Relaxed structures: P63/mmc Zr2InN(0001) on Pbcn FeAl3Si2(001)

15 cells of Zr2InN(0001) on 4 of FeAl3Si2(001), with [25-70] along [100]; the film is strained by +3.5% and −0.4% in the plane and −1.3% along its normal. The learned potential PET-MAD placed the film on the substrate, for up to three pairs of terminations. DFT then relaxed up to 6 Å on each side of the interface, with the rest of the substrate held and the rest of the film rigid, and the same atoms of each slab alone.

The interface (72 Al, 24 Fe, 30 In, 30 N, 48 Si and 60 Zr atoms), relaxed in r2SCAN+rVV10:
264
Lattice="12.0232 0 0 0 12.0275 0 0 0 40.32" pbc="T T F"
Al 0.459 0.04 6.537
Al 6.471 0.04 6.537
Al 2.578 3.066 6.543
Al 8.59 3.066 6.543
Al 0.459 6.054 6.537
Al 6.471 6.054 6.537
Al 2.578 9.08 6.543
Al 8.59 9.08 6.543
Al 5.091 2.245 7.807
Al 11.103 2.245 7.807
Al 3.928 5.256 7.812
Al 9.94 5.256 7.812
Al 5.091 8.259 7.807
Al 11.103 8.259 7.807
Al 3.928 11.27 7.812
Al 9.94 11.27 7.812
Si 2.11 1.073 8.198
Si 8.122 1.073 8.198
Si 0.903 4.074 8.2
Si 6.914 4.074 8.2
Si 2.11 7.087 8.198
Si 8.122 7.087 8.198
Si 0.903 10.088 8.2
Si 6.914 10.088 8.2
Fe 0.028 0.127 8.983
Fe 6.039 0.127 8.983
Fe 2.986 3.136 8.99
Fe 8.997 3.136 8.99
Fe 0.028 6.141 8.983
Fe 6.039 6.141 8.983
Fe 2.986 9.15 8.99
Fe 8.997 9.15 8.99
Si 4.05 1.097 9.848
Si 10.061 1.097 9.848
Si 4.972 4.097 9.847
Si 10.984 4.097 9.847
Si 4.05 7.111 9.848
Si 10.061 7.111 9.848
Si 4.972 10.111 9.847
Si 10.984 10.111 9.847
Al 0.774 2.234 10.053
Al 6.786 2.234 10.053
Al 2.235 5.25 10.053
Al 8.246 5.25 10.053
Al 0.774 8.248 10.053
Al 6.786 8.248 10.053
Al 2.235 11.264 10.053
Al 8.246 11.264 10.053
Al 2.981 2.996 11.317
Al 8.993 2.996 11.317
Al 0.02 5.997 11.314
Al 6.032 5.997 11.314
Al 2.981 9.01 11.317
Al 8.993 9.01 11.317
Al 0.02 12.011 11.314
Al 6.032 12.011 11.314
Al 3.848 0.801 12.592
Al 9.86 0.801 12.592
Al 5.169 3.808 12.592
Al 11.181 3.808 12.592
Al 3.848 6.815 12.592
Al 9.86 6.815 12.592
Al 5.169 9.822 12.592
Al 11.181 9.822 12.592
Si 0.983 1.973 12.76
Si 6.995 1.973 12.76
Si 2.023 4.98 12.76
Si 8.034 4.98 12.76
Si 0.983 7.987 12.76
Si 6.995 7.987 12.76
Si 2.023 10.994 12.76
Si 8.034 10.994 12.76
Fe 3.006 2.938 13.656
Fe 9.017 2.938 13.656
Fe 0 5.945 13.656
Fe 6.012 5.945 13.656
Fe 3.006 8.952 13.656
Fe 9.017 8.952 13.656
Fe 0 11.959 13.656
Fe 6.012 11.959 13.656
Si 5.029 1.973 14.552
Si 11.04 1.973 14.552
Si 3.989 4.98 14.552
Si 10.001 4.98 14.552
Si 5.029 7.987 14.552
Si 11.04 7.987 14.552
Si 3.989 10.994 14.552
Si 10.001 10.994 14.552
Al 2.158 0.812 14.726
Al 8.192 0.79 14.689
Al 0.831 3.828 14.716
Al 6.874 3.814 14.693
Al 2.149 6.836 14.746
Al 8.191 6.822 14.737
Al 0.81 9.826 14.74
Al 6.874 9.807 14.72
Al 6.061 0.014 15.967
Al 9.041 2.959 15.969
Al 3.022 3.066 15.978
Al 6.009 6.017 15.979
Al 11.944 6.043 16.046
Al 0.015 0.018 16.067
Al 9.003 9.024 16.07
Al 2.953 9.117 16.07
Al 5.217 2.241 17.191
Al 3.831 5.273 17.249
Al 5.092 8.25 17.218
Si 8.146 0.942 17.344
Al 11.214 2.27 17.299
Si 6.975 3.972 17.271
Al 9.75 5.162 17.257
Al 3.898 11.331 17.251
Si 2.089 1.127 17.384
Si 0.942 4.088 17.36
Si 2.015 7.055 17.431
Si 6.912 9.996 17.398
Al 9.931 11.184 17.405
Si 7.968 6.974 17.517
Al 11.092 8.127 17.459
Si 1.052 10.13 17.677
Fe 6.096 0.144 18.233
Fe 9.027 2.989 18.254
Fe 3.113 3.202 18.269
Fe 5.867 6.094 18.267
Fe 0.037 0.108 18.461
Fe 11.865 6.043 18.467
Fe 9.017 9.01 18.46
Fe 3.058 9.23 18.507
Si 10.192 1.147 19.286
Al 1.071 2.538 19.29
Al 2.029 5.224 19.311
Si 9.647 6.867 19.323
Si 4.025 7.236 19.308
Al 6.619 8.165 19.294
Si 11.185 9.942 19.26
Al 8.049 11.048 19.301
Al 7.206 1.928 19.378
Si 4.896 4.256 19.353
Al 7.572 4.792 19.441
Al 1.011 8.109 19.367
Al 2.284 11.735 19.374
Si 4.54 1.684 19.484
Si 10.356 4.287 19.491
Si 4.846 10.888 19.515
Zr 5.507 6.193 21.401
Zr 11.07 7.904 21.447
Zr 10.103 11.166 21.425
Zr 9.319 2.336 21.5
Zr 3.012 3.678 21.457
Zr 1.3 10.146 21.471
Zr 0.473 1.329 21.611
Zr 6.148 3.053 21.642
Zr 11.931 4.608 21.566
Zr 2.297 6.956 21.601
Zr 7.876 8.725 21.621
Zr 4.583 9.315 21.556
Zr 6.858 11.892 21.583
Zr 3.74 0.491 21.729
Zr 8.76 5.509 21.725
N 8.811 0.402 22.805
N 2.408 1.899 22.839
N 11.262 2.762 22.816
N 10.6 5.99 22.834
N 7.303 6.8 22.82
N 9.728 9.223 22.763
N 6.449 9.958 22.822
N 3.217 10.658 22.847
N 12.018 11.513 22.777
N 5.632 1.159 22.905
N 8.062 3.592 22.883
N 4.87 4.354 22.916
N 1.737 5.103 22.872
N 4.125 7.487 22.871
N 0.869 8.345 22.864
Zr 10.705 0.888 24.035
Zr 1.132 3.254 24.038
Zr 3.562 5.657 24.029
Zr 0.352 6.495 24.026
Zr 5.959 8.076 24.033
Zr 2.721 8.872 24.034
Zr 11.523 9.711 23.998
Zr 8.33 10.527 24.043
Zr 1.881 0.018 24.066
Zr 7.529 1.694 24.073
Zr 4.295 2.465 24.07
Zr 9.978 4.085 24.075
Zr 6.758 4.931 24.05
Zr 9.201 7.332 24.067
Zr 5.122 11.257 24.085
In 3.776 0.629 26.49
In 0.57 1.431 26.49
In 9.387 2.233 26.49
In 6.181 3.035 26.49
In 2.975 3.837 26.49
In 11.792 4.639 26.49
In 8.586 5.44 26.49
In 5.38 6.242 26.49
In 2.173 7.044 26.49
In 10.99 7.846 26.49
In 7.784 8.648 26.49
In 4.578 9.45 26.49
In 1.372 10.252 26.49
In 10.189 11.053 26.49
In 6.983 11.855 26.49
Zr 1.927 0.075 28.934
Zr 10.744 0.877 28.934
Zr 7.538 1.679 28.934
Zr 4.332 2.481 28.934
Zr 1.126 3.283 28.934
Zr 9.943 4.084 28.934
Zr 6.737 4.886 28.934
Zr 3.53 5.688 28.934
Zr 0.324 6.49 28.934
Zr 9.141 7.292 28.934
Zr 5.935 8.094 28.934
Zr 2.729 8.895 28.934
Zr 11.546 9.697 28.934
Zr 8.34 10.499 28.934
Zr 5.133 11.301 28.934
N 8.873 0.344 30.176
N 5.667 1.146 30.176
N 2.461 1.948 30.176
N 11.278 2.75 30.176
N 8.071 3.551 30.176
N 4.865 4.353 30.176
N 1.659 5.155 30.176
N 10.476 5.957 30.176
N 7.27 6.759 30.176
N 4.064 7.561 30.176
N 0.858 8.363 30.176
N 9.675 9.164 30.176
N 6.468 9.966 30.176
N 3.262 10.768 30.176
N 0.056 11.57 30.176
Zr 3.793 0.61 31.377
Zr 0.587 1.412 31.377
Zr 9.404 2.214 31.377
Zr 6.198 3.016 31.377
Zr 2.992 3.818 31.377
Zr 11.809 4.62 31.377
Zr 8.603 5.421 31.377
Zr 5.397 6.223 31.377
Zr 2.19 7.025 31.377
Zr 11.007 7.827 31.377
Zr 7.801 8.629 31.377
Zr 4.595 9.431 31.377
Zr 1.389 10.232 31.377
Zr 10.206 11.034 31.377
Zr 7 11.836 31.377
In 1.953 0.047 33.85
In 10.77 0.848 33.85
In 7.564 1.65 33.85
In 4.358 2.452 33.85
In 1.151 3.254 33.85
In 9.969 4.056 33.85
In 6.762 4.858 33.85
In 3.556 5.66 33.85
In 0.35 6.461 33.85
In 9.167 7.263 33.85
In 5.961 8.065 33.85
In 2.755 8.867 33.85
In 11.572 9.669 33.85
In 8.366 10.471 33.85
In 5.159 11.272 33.85

The strained slab of P63/mmc Zr2InN(0001) alone (30 In, 30 N and 60 Zr atoms), relaxed in r2SCAN+rVV10:
120
Lattice="12.0232 0 0 0 12.0275 0 0 0 25.6" pbc="T T F"
Zr 3.797 0.616 6.699
Zr 0.591 1.417 6.699
Zr 9.408 2.219 6.699
Zr 6.202 3.021 6.699
Zr 2.996 3.823 6.699
Zr 11.813 4.625 6.699
Zr 8.607 5.426 6.699
Zr 5.401 6.228 6.699
Zr 2.194 7.03 6.699
Zr 11.011 7.832 6.699
Zr 7.805 8.634 6.699
Zr 4.599 9.436 6.699
Zr 1.393 10.238 6.699
Zr 10.21 11.039 6.699
Zr 7.004 11.841 6.699
N 8.883 0.339 7.919
N 5.676 1.141 7.919
N 2.47 1.943 7.919
N 11.287 2.745 7.919
N 8.081 3.547 7.919
N 4.875 4.348 7.919
N 1.669 5.15 7.919
N 10.486 5.952 7.919
N 7.279 6.754 7.919
N 4.073 7.556 7.919
N 0.867 8.358 7.919
N 9.684 9.159 7.919
N 6.478 9.961 7.919
N 3.272 10.763 7.919
N 0.066 11.565 7.919
Zr 1.933 0.075 9.119
Zr 10.75 0.877 9.119
Zr 7.544 1.679 9.119
Zr 4.338 2.48 9.119
Zr 1.131 3.282 9.119
Zr 9.948 4.084 9.119
Zr 6.742 4.886 9.119
Zr 3.536 5.688 9.119
Zr 0.33 6.489 9.119
Zr 9.147 7.291 9.119
Zr 5.941 8.093 9.119
Zr 2.735 8.895 9.119
Zr 11.552 9.697 9.119
Zr 8.345 10.499 9.119
Zr 5.139 11.3 9.119
In 3.786 0.626 11.57
In 0.58 1.428 11.57
In 9.397 2.23 11.57
In 6.191 3.031 11.57
In 2.985 3.833 11.57
In 11.802 4.635 11.57
In 8.596 5.437 11.57
In 5.39 6.239 11.57
In 2.183 7.041 11.57
In 11 7.843 11.57
In 7.794 8.644 11.57
In 4.588 9.446 11.57
In 1.382 10.248 11.57
In 10.199 11.05 11.57
In 6.993 11.852 11.57
Zr 1.937 0.072 14.014
Zr 10.754 0.874 14.014
Zr 7.548 1.675 14.014
Zr 4.342 2.477 14.014
Zr 1.136 3.279 14.014
Zr 9.953 4.081 14.014
Zr 6.747 4.883 14.014
Zr 3.54 5.684 14.014
Zr 0.334 6.486 14.014
Zr 9.151 7.288 14.014
Zr 5.945 8.09 14.014
Zr 2.739 8.892 14.014
Zr 11.556 9.694 14.014
Zr 8.35 10.495 14.014
Zr 5.144 11.297 14.014
N 8.883 0.341 15.257
N 5.677 1.143 15.257
N 2.471 1.944 15.257
N 11.288 2.746 15.257
N 8.082 3.548 15.257
N 4.875 4.35 15.257
N 1.669 5.152 15.257
N 10.486 5.954 15.257
N 7.28 6.755 15.257
N 4.074 7.557 15.257
N 0.868 8.359 15.257
N 9.685 9.161 15.257
N 6.478 9.963 15.257
N 3.272 10.764 15.257
N 0.066 11.566 15.257
Zr 3.804 0.607 16.458
Zr 0.597 1.409 16.458
Zr 9.414 2.211 16.458
Zr 6.208 3.012 16.458
Zr 3.002 3.814 16.458
Zr 11.819 4.616 16.458
Zr 8.613 5.418 16.458
Zr 5.407 6.22 16.458
Zr 2.2 7.022 16.458
Zr 11.018 7.823 16.458
Zr 7.811 8.625 16.458
Zr 4.605 9.427 16.458
Zr 1.399 10.229 16.458
Zr 10.216 11.031 16.458
Zr 7.01 11.833 16.458
In 1.963 0.043 18.93
In 10.78 0.845 18.93
In 7.574 1.647 18.93
In 4.368 2.449 18.93
In 1.162 3.25 18.93
In 9.979 4.052 18.93
In 6.773 4.854 18.93
In 3.566 5.656 18.93
In 0.36 6.458 18.93
In 9.177 7.26 18.93
In 5.971 8.062 18.93
In 2.765 8.863 18.93
In 11.582 9.665 18.93
In 8.376 10.467 18.93
In 5.169 11.269 18.93

The interface (72 Al, 24 Fe, 30 In, 30 N, 48 Si and 60 Zr atoms), relaxed in r2SCAN+rVV10:
264
Lattice="12.0232 0 0 0 12.0275 0 0 0 40.96" pbc="T T F"
Al 2.734 3.013 6.687
Al 8.746 3.013 6.687
Al 2.734 9.027 6.687
Al 8.746 9.027 6.687
Al 5.151 2.199 7.908
Al 11.163 2.199 7.908
Al 3.941 5.255 7.928
Al 9.952 5.255 7.928
Al 5.151 8.213 7.908
Al 11.163 8.213 7.908
Al 3.941 11.269 7.928
Al 9.952 11.269 7.928
Si 2.029 1.007 8.178
Si 8.041 1.007 8.178
Si 0.917 4.112 8.229
Si 6.928 4.112 8.229
Si 2.029 7.021 8.178
Si 8.041 7.021 8.178
Si 0.917 10.126 8.229
Si 6.928 10.126 8.229
Fe 0.021 0.113 9.028
Fe 6.033 0.113 9.028
Fe 0.021 6.127 9.028
Fe 6.033 6.127 9.028
Fe 3.007 3.127 9.099
Fe 9.019 3.127 9.099
Fe 3.007 9.141 9.099
Fe 9.019 9.141 9.099
Si 4.006 1.086 9.888
Si 10.018 1.086 9.888
Si 5.004 4.065 9.908
Si 11.015 4.065 9.908
Si 4.006 7.1 9.888
Si 10.018 7.1 9.888
Si 5.004 10.079 9.908
Si 11.015 10.079 9.908
Al 0.827 2.229 10.075
Al 6.838 2.229 10.075
Al 2.227 5.239 10.113
Al 8.238 5.239 10.113
Al 0.827 8.243 10.075
Al 6.838 8.243 10.075
Al 2.227 11.253 10.113
Al 8.238 11.253 10.113
Al 2.987 2.997 11.387
Al 8.999 2.997 11.387
Al 0.003 6.006 11.356
Al 6.015 6.006 11.356
Al 2.987 9.011 11.387
Al 8.999 9.011 11.387
Al 0.003 12.02 11.356
Al 6.015 12.02 11.356
Al 3.848 0.801 12.65
Al 9.86 0.801 12.65
Al 5.169 3.808 12.65
Al 11.181 3.808 12.65
Al 3.848 6.815 12.65
Al 9.86 6.815 12.65
Al 5.169 9.822 12.65
Al 11.181 9.822 12.65
Si 0.983 1.973 12.818
Si 6.995 1.973 12.818
Si 2.023 4.98 12.818
Si 8.034 4.98 12.818
Si 0.983 7.987 12.818
Si 6.995 7.987 12.818
Si 2.023 10.994 12.818
Si 8.034 10.994 12.818
Fe 3.006 2.938 13.714
Fe 9.017 2.938 13.714
Fe 0 5.945 13.714
Fe 6.012 5.945 13.714
Fe 3.006 8.952 13.714
Fe 9.017 8.952 13.714
Fe 0 11.959 13.714
Fe 6.012 11.959 13.714
Si 5.029 1.973 14.61
Si 11.04 1.973 14.61
Si 3.989 4.98 14.61
Si 10.001 4.98 14.61
Si 5.029 7.987 14.61
Si 11.04 7.987 14.61
Si 3.989 10.994 14.61
Si 10.001 10.994 14.61
Al 2.163 0.801 14.778
Al 8.175 0.801 14.778
Al 0.843 3.808 14.778
Al 6.854 3.808 14.778
Al 2.163 6.815 14.778
Al 8.175 6.815 14.778
Al 0.843 9.822 14.778
Al 6.854 9.822 14.778
Al 9.092 9.052 15.98
Al 5.992 0.036 16.119
Al 11.97 0.02 16.106
Al 2.997 3.024 16.108
Al 8.973 3.04 16.059
Al 0.055 5.932 16.078
Al 5.97 6 16.063
Al 3.079 8.97 16.073
Al 9.833 5.236 17.245
Al 11.358 8.144 17.211
Al 5.228 2.303 17.311
Al 9.642 11.435 17.336
Al 11.121 2.255 17.397
Si 7.969 7.127 17.412
Al 5.218 8.231 17.389
Al 3.809 11.205 17.358
Si 1.985 0.979 17.464
Si 0.955 3.974 17.531
Si 6.955 4.09 17.496
Al 3.856 5.193 17.462
Si 2.065 6.982 17.456
Si 1.197 10.115 17.474
Si 6.917 10.097 17.549
Si 7.952 1.172 17.551
Fe 8.998 9.168 18.152
Fe 8.973 3.314 18.361
Fe 6.056 6.138 18.409
Fe 11.989 6.063 18.426
Fe 3.15 8.975 18.419
Fe 11.974 0.063 18.471
Fe 5.867 0.201 18.526
Fe 3.073 2.974 18.48
Si 11.138 10.013 18.753
Si 9.772 7.066 18.996
Al 0.921 2.2 19.523
Al 7.049 8.193 19.544
Si 4.854 10.309 19.49
Si 10.608 4.571 19.58
Al 7.942 5.207 19.578
Al 7.744 11.276 19.646
Al 2.935 0.345 19.666
Al 7.335 2.196 19.749
Si 4.831 4.557 19.733
Al 2.073 4.705 19.675
Si 4.559 7.202 19.666
Si 4.802 2.032 19.787
Al 10.114 2.023 19.779
Al 2.123 7.28 19.896
Al 1.535 9.894 19.946
Al 11.732 7.9 20.07
Si 10.389 11.767 20.21
Al 9.366 9.246 20.316
Zr 5.211 0.02 21.808
Zr 2.74 2.474 21.854
Zr 9.118 3.912 21.918
Zr 0.28 4.836 21.924
Zr 6.62 6.41 21.89
Zr 4.249 8.909 21.874
Zr 5.909 3.224 22.032
Zr 3.488 5.696 22
Zr 9.832 7.077 22.006
Zr 8.448 0.712 22.059
Zr 11.599 1.531 22.106
Zr 7.489 9.551 22.216
Zr 1.943 11.348 22.188
Zr 10.831 10.301 22.296
Zr 1.124 8.06 22.354
N 6.48 1.304 23.247
N 5.595 10.18 23.247
N 3.333 0.604 23.291
N 9.691 2.108 23.342
N 0.863 2.991 23.257
N 4.032 3.759 23.254
N 7.25 4.529 23.288
N 10.428 5.279 23.28
N 1.621 6.11 23.344
N 4.84 6.96 23.316
N 8.028 7.645 23.317
N 2.515 9.434 23.388
N 8.905 10.895 23.4
N 0.081 11.765 23.426
N 11.227 8.45 23.492
Zr 1.425 1.128 24.544
Zr 4.618 1.876 24.481
Zr 7.8 2.643 24.479
Zr 11.007 3.47 24.492
Zr 2.193 4.276 24.486
Zr 5.384 5.072 24.478
Zr 8.557 5.822 24.492
Zr 3.02 7.497 24.541
Zr 6.16 8.271 24.509
Zr 3.855 10.725 24.512
Zr 6.988 11.49 24.513
Zr 10.207 0.255 24.578
Zr 11.77 6.601 24.562
Zr 9.37 9.009 24.595
Zr 0.622 9.907 24.634
In 5.155 0.014 26.97
In 8.361 0.816 26.97
In 11.567 1.617 26.97
In 2.75 2.419 26.97
In 5.956 3.221 26.97
In 9.162 4.023 26.97
In 0.345 4.825 26.97
In 3.552 5.627 26.97
In 6.758 6.428 26.97
In 9.964 7.23 26.97
In 1.147 8.032 26.97
In 4.353 8.834 26.97
In 7.559 9.636 26.97
In 10.765 10.438 26.97
In 1.949 11.239 26.97
Zr 10.211 0.26 29.414
Zr 1.394 1.062 29.414
Zr 4.601 1.863 29.414
Zr 7.807 2.665 29.414
Zr 11.013 3.467 29.414
Zr 2.196 4.269 29.414
Zr 5.402 5.071 29.414
Zr 8.608 5.873 29.414
Zr 11.814 6.675 29.414
Zr 2.997 7.476 29.414
Zr 6.204 8.278 29.414
Zr 9.41 9.08 29.414
Zr 0.593 9.882 29.414
Zr 3.799 10.684 29.414
Zr 7.005 11.486 29.414
N 3.266 0.528 30.657
N 6.473 1.33 30.657
N 9.679 2.132 30.657
N 0.862 2.934 30.657
N 4.068 3.736 30.657
N 7.274 4.537 30.657
N 10.48 5.339 30.657
N 1.663 6.141 30.657
N 4.869 6.943 30.657
N 8.076 7.745 30.657
N 11.282 8.546 30.657
N 2.465 9.348 30.657
N 5.671 10.15 30.657
N 8.877 10.952 30.657
N 0.06 11.754 30.657
Zr 8.342 0.798 31.858
Zr 11.548 1.6 31.858
Zr 2.731 2.402 31.858
Zr 5.937 3.204 31.858
Zr 9.143 4.006 31.858
Zr 0.326 4.808 31.858
Zr 3.533 5.609 31.858
Zr 6.739 6.411 31.858
Zr 9.945 7.213 31.858
Zr 1.128 8.015 31.858
Zr 4.334 8.817 31.858
Zr 7.54 9.619 31.858
Zr 10.746 10.42 31.858
Zr 1.929 11.222 31.858
Zr 5.136 12.024 31.858
In 10.183 0.234 34.33
In 1.366 1.036 34.33
In 4.572 1.838 34.33
In 7.778 2.639 34.33
In 10.985 3.441 34.33
In 2.167 4.243 34.33
In 5.374 5.045 34.33
In 8.58 5.847 34.33
In 11.786 6.649 34.33
In 2.969 7.45 34.33
In 6.175 8.252 34.33
In 9.381 9.054 34.33
In 0.564 9.856 34.33
In 3.771 10.658 34.33
In 6.977 11.46 34.33

The interface (72 Al, 24 Fe, 30 In, 30 N, 48 Si and 60 Zr atoms), relaxed in r2SCAN+rVV10:
264
Lattice="12.0232 0 0 0 12.0275 0 0 0 40.32" pbc="T T F"
Al 5.116 2.238 6.667
Al 11.128 2.238 6.667
Al 3.898 5.245 6.672
Al 9.909 5.245 6.672
Al 5.116 8.252 6.667
Al 11.128 8.252 6.667
Al 3.898 11.259 6.672
Al 9.909 11.259 6.672
Si 2.075 1.048 6.936
Si 8.086 1.048 6.936
Si 0.932 4.057 6.944
Si 6.944 4.057 6.944
Si 2.075 7.061 6.936
Si 8.086 7.061 6.936
Si 0.932 10.071 6.944
Si 6.944 10.071 6.944
Fe 0.033 0.107 7.714
Fe 6.044 0.107 7.714
Fe 2.979 3.114 7.714
Fe 8.991 3.114 7.714
Fe 0.033 6.121 7.714
Fe 6.044 6.121 7.714
Fe 2.979 9.128 7.714
Fe 8.991 9.128 7.714
Si 4.014 1.059 8.601
Si 10.026 1.059 8.601
Si 5.004 4.059 8.6
Si 11.016 4.059 8.6
Si 4.014 7.072 8.601
Si 10.026 7.072 8.601
Si 5.004 10.073 8.6
Si 11.016 10.073 8.6
Al 0.799 2.217 8.792
Al 6.81 2.217 8.792
Al 2.209 5.23 8.794
Al 8.221 5.23 8.794
Al 0.799 8.231 8.792
Al 6.81 8.231 8.792
Al 2.209 11.244 8.794
Al 8.221 11.244 8.794
Al 3.003 2.993 10.036
Al 9.014 2.993 10.036
Al 0 5.995 10.036
Al 6.011 5.995 10.036
Al 3.003 9.007 10.036
Al 9.014 9.007 10.036
Al 0 12.009 10.036
Al 6.011 12.009 10.036
Al 3.848 0.801 11.313
Al 9.86 0.801 11.313
Al 5.169 3.808 11.313
Al 11.181 3.808 11.313
Al 3.848 6.815 11.313
Al 9.86 6.815 11.313
Al 5.169 9.822 11.313
Al 11.181 9.822 11.313
Si 0.983 1.973 11.481
Si 6.995 1.973 11.481
Si 2.023 4.98 11.481
Si 8.034 4.98 11.481
Si 0.983 7.987 11.481
Si 6.995 7.987 11.481
Si 2.023 10.994 11.481
Si 8.034 10.994 11.481
Fe 3.006 2.938 12.377
Fe 9.017 2.938 12.377
Fe 0 5.945 12.377
Fe 6.012 5.945 12.377
Fe 3.006 8.952 12.377
Fe 9.017 8.952 12.377
Fe 0 11.959 12.377
Fe 6.012 11.959 12.377
Si 5.029 1.973 13.273
Si 11.04 1.973 13.273
Si 3.989 4.98 13.273
Si 10.001 4.98 13.273
Si 5.029 7.987 13.273
Si 11.04 7.987 13.273
Si 3.989 10.994 13.273
Si 10.001 10.994 13.273
Al 2.163 0.801 13.441
Al 8.175 0.801 13.441
Al 0.843 3.808 13.441
Al 6.854 3.808 13.441
Al 2.163 6.815 13.441
Al 8.175 6.815 13.441
Al 0.843 9.822 13.441
Al 6.854 9.822 13.441
Al 3.005 2.943 14.69
Al 9.031 2.994 14.703
Al 5.968 6.012 14.695
Al 9.077 9.001 14.705
Al 5.989 12.024 14.705
Al 12.02 11.983 14.694
Al 12.012 5.958 14.771
Al 2.97 8.977 14.798
Al 11.279 2.25 15.896
Al 5.273 2.272 15.919
Al 3.717 5.228 15.904
Al 9.786 11.343 15.933
Al 9.735 5.27 15.963
Al 5.25 8.281 16.017
Al 11.355 8.31 15.971
Al 3.743 11.298 15.979
Si 7.084 4.169 16.149
Si 1.962 1.072 16.176
Si 8.016 1.149 16.238
Si 7.905 7.172 16.212
Si 7.118 10.178 16.165
Si 1.149 4.209 16.328
Si 1.87 7.165 16.412
Si 1.202 10.25 16.444
Fe 11.973 0.177 16.946
Fe 6.033 0.207 17.003
Fe 3.085 3.084 16.955
Fe 9.052 3.16 17.012
Fe 5.949 6.143 16.99
Fe 9.072 9.212 16.996
Fe 11.912 6.171 17.154
Fe 3.124 9.147 17.206
Si 11.14 3.987 17.722
Si 5.12 4.075 17.73
Si 9.824 7.185 17.692
Si 11.166 10.129 17.719
Si 5.238 10.253 17.691
Si 3.907 1.089 17.795
Si 3.81 6.907 17.765
Si 10.061 1.067 17.872
Al 0.902 2.209 18.259
Al 6.939 2.421 18.255
Al 8.161 11.381 18.315
Al 8.062 5.236 18.38
Al 7.03 8.434 18.428
Al 0.977 8.363 18.72
Al 1.56 5.577 18.873
Al 2.799 10.981 18.948
Al 3.092 3.358 19.239
Al 0.123 11.864 19.238
Al 5.739 6.244 19.31
Al 4.335 8.777 19.342
Al 9.446 9.254 19.31
Al 5.901 0.346 19.355
Al 9.288 2.913 19.353
Al 10.793 5.765 19.399
Zr 1.06 3.388 21.303
Zr 3.481 5.731 21.264
Zr 9.043 7.328 21.347
Zr 11.452 9.79 21.284
Zr 1.8 0.181 21.416
Zr 10.592 0.976 21.37
Zr 7.455 1.688 21.433
Zr 8.182 10.564 21.428
Zr 4.279 2.464 21.525
Zr 6.693 4.906 21.495
Zr 0.3 6.627 21.489
Zr 5.875 8.097 21.512
Zr 2.566 8.976 21.458
Zr 9.899 4.206 21.617
Zr 4.944 11.223 21.573
N 0.461 1.489 22.639
N 6.146 3.031 22.646
N 2.902 3.884 22.649
N 10.884 7.92 22.639
N 1.262 10.341 22.647
N 10.105 11.093 22.604
N 3.682 0.638 22.678
N 11.788 4.706 22.706
N 8.521 5.502 22.71
N 5.311 6.248 22.723
N 2.177 7.066 22.66
N 7.76 8.674 22.676
N 6.875 11.892 22.733
N 9.311 2.266 22.759
N 4.465 9.404 22.777
Zr 8.78 0.389 23.89
Zr 5.569 1.192 23.922
Zr 2.346 2.01 23.886
Zr 11.217 2.804 23.888
Zr 7.963 3.59 23.921
Zr 4.773 4.388 23.887
Zr 1.601 5.216 23.872
Zr 10.398 6.051 23.912
Zr 7.207 6.812 23.918
Zr 3.956 7.576 23.9
Zr 0.75 8.448 23.882
Zr 9.596 9.229 23.868
Zr 6.385 10.001 23.92
Zr 3.132 10.826 23.926
Zr 11.954 11.628 23.87
In 1.808 0.155 26.338
In 10.625 0.957 26.338
In 7.419 1.759 26.338
In 4.213 2.561 26.338
In 1.007 3.362 26.338
In 9.824 4.164 26.338
In 6.618 4.966 26.338
In 3.412 5.768 26.338
In 0.205 6.57 26.338
In 9.022 7.372 26.338
In 5.816 8.174 26.338
In 2.61 8.975 26.338
In 11.427 9.777 26.338
In 8.221 10.579 26.338
In 5.015 11.381 26.338
Zr 8.776 0.403 28.782
Zr 5.57 1.204 28.782
Zr 2.364 2.006 28.782
Zr 11.181 2.808 28.782
Zr 7.975 3.61 28.782
Zr 4.769 4.412 28.782
Zr 1.562 5.214 28.782
Zr 10.379 6.016 28.782
Zr 7.173 6.817 28.782
Zr 3.967 7.619 28.782
Zr 0.761 8.421 28.782
Zr 9.578 9.223 28.782
Zr 6.372 10.025 28.782
Zr 3.166 10.826 28.782
Zr 11.982 11.628 28.782
N 3.699 0.672 30.025
N 0.493 1.474 30.025
N 9.31 2.275 30.025
N 6.104 3.077 30.025
N 2.897 3.879 30.025
N 11.714 4.681 30.025
N 8.508 5.483 30.025
N 5.302 6.284 30.025
N 2.096 7.086 30.025
N 10.913 7.888 30.025
N 7.707 8.69 30.025
N 4.5 9.492 30.025
N 1.294 10.294 30.025
N 10.111 11.095 30.025
N 6.905 11.897 30.025
Zr 1.826 0.136 31.225
Zr 10.643 0.938 31.225
Zr 7.436 1.74 31.225
Zr 4.23 2.542 31.225
Zr 1.024 3.343 31.225
Zr 9.841 4.145 31.225
Zr 6.635 4.947 31.225
Zr 3.429 5.749 31.225
Zr 0.222 6.551 31.225
Zr 9.039 7.353 31.225
Zr 5.833 8.154 31.225
Zr 2.627 8.956 31.225
Zr 11.444 9.758 31.225
Zr 8.238 10.56 31.225
Zr 5.032 11.362 31.225
In 8.802 0.374 33.698
In 5.596 1.176 33.698
In 2.39 1.978 33.698
In 11.207 2.78 33.698
In 8.001 3.582 33.698
In 4.794 4.383 33.698
In 1.588 5.185 33.698
In 10.405 5.987 33.698
In 7.199 6.789 33.698
In 3.993 7.591 33.698
In 0.787 8.393 33.698
In 9.604 9.194 33.698
In 6.397 9.996 33.698
In 3.191 10.798 33.698
In 12.008 11.6 33.698
